Relaxed point defects in CuIn2Se3Br (Cm)

Each is one defect in a periodic cell, named by the atoms that it adds and removes. Nearby atoms may have rearranged, and its site needn't be the most stable one. Unless it was free, the lattice is the bulk crystal's, which may come from another functional.

One Cu vacancy (Br16Cu15In32Se48, charge -1), relaxed in r2SCAN:
111
Lattice="14.8152 0 -6.9337 2.3407 8.2325 -14.0155 -2.3407 8.2325 14.0155" pbc="T T T"
Se 16.01 8.249 -18.933
Se 12.518 8.234 -17.282
In 13.089 6.185 -15.746
In 6.248 8.236 -15.749
In 13.087 10.283 -15.746
Se 8.789 8.226 -15.176
Se 15.598 6.159 -15.113
Se 15.596 10.296 -15.11
Cu 9.202 6.173 -13.978
Cu 9.2 10.285 -13.979
Br 11.712 6.166 -13.586
Br 4.938 8.229 -13.631
Br 11.709 10.284 -13.586
Se 14.803 4.11 -11.887
Se 7.964 6.176 -11.944
Se 14.797 8.243 -11.893
Se 7.962 10.305 -11.945
Se 14.801 12.373 -11.892
In 1.836 6.234 -10.61
In 8.686 8.24 -10.566
Se 11.341 4.111 -10.261
Se 4.493 6.176 -10.291
Se 11.326 8.234 -10.254
Se 4.491 10.294 -10.291
Se 11.337 12.353 -10.261
In 5.076 4.129 -8.778
In 5.071 8.235 -8.787
In 5.075 12.34 -8.778
In 11.973 2.055 -8.732
In 11.905 6.167 -8.743
In 11.906 10.299 -8.742
In 11.971 14.408 -8.734
Se 7.597 4.106 -8.161
Se 7.592 8.226 -8.161
Se 7.597 12.344 -8.162
Se 14.441 1.949 -8.069
Se 14.416 6.162 -8.109
Se 14.419 10.293 -8.112
Se 14.441 14.496 -8.081
Cu 8.032 2.053 -6.972
Cu 14.79 4.048 -6.986
Cu 1.211 4.106 -6.994
Cu 8.028 6.169 -6.977
Cu 1.208 8.23 -7.004
Cu 8.028 10.288 -6.977
Cu 1.211 12.356 -6.995
Cu 14.799 12.412 -6.985
Cu 8.033 14.403 -6.972
Br 10.535 2.058 -6.599
Br 3.72 4.098 -6.603
Br 10.533 6.168 -6.576
Br 3.717 8.225 -6.608
Br 10.534 10.279 -6.575
Br 3.72 12.35 -6.603
Br 10.537 14.387 -6.599
Se 6.801 2.065 -4.938
Se 13.62 4.12 -4.897
Se 6.799 6.183 -4.937
Se 13.623 8.245 -4.893
Se 6.8 10.302 -4.937
Se 13.625 12.37 -4.897
Se 6.801 14.419 -4.938
In 0.697 6.174 -3.579
In 7.524 8.241 -3.552
In 0.699 10.311 -3.581
In 0.683 2.063 -3.51
In 7.518 4.121 -3.547
In 7.522 12.362 -3.547
In 0.683 14.421 -3.52
Se 3.342 2.05 -3.294
Se 3.34 6.171 -3.276
Se 3.341 10.3 -3.277
Se 3.342 14.422 -3.295
Se 10.159 4.114 -3.248
Se 10.164 8.234 -3.246
Se 10.162 12.354 -3.249
In 3.896 4.091 -1.763
In 3.907 8.235 -1.768
In 3.899 12.38 -1.765
In 10.741 6.171 -1.727
In 10.741 10.298 -1.727
Se 6.422 4.111 -1.146
Se 13.259 6.173 -1.11
Se 6.43 8.226 -1.149
Se 13.259 10.282 -1.11
Se 6.425 12.341 -1.146
Cu 6.859 6.171 0.042
Cu 0.031 8.233 -0.005
Cu 6.86 10.287 0.042
Br 2.512 4.126 0.384
Br 9.367 6.169 0.434
Br 2.543 8.226 0.401
Br 9.368 10.279 0.434
Br 2.516 12.328 0.383
Se 5.625 6.186 2.077
Se 12.481 8.245 2.131
Se 5.627 10.297 2.078
In -0.507 2.025 3.409
In -0.471 6.171 3.411
In -0.471 10.316 3.412
In 6.366 4.124 3.456
In 6.379 8.241 3.462
In 6.368 12.356 3.458
Se 2.17 6.175 3.721
Se 2.171 10.293 3.721
Se 8.997 8.233 3.757
In 2.746 8.234 5.235
Se 5.262 8.224 5.857
Cu -1.127 8.231 7.02
Br 1.384 8.224 7.403
In 5.196 8.241 10.468
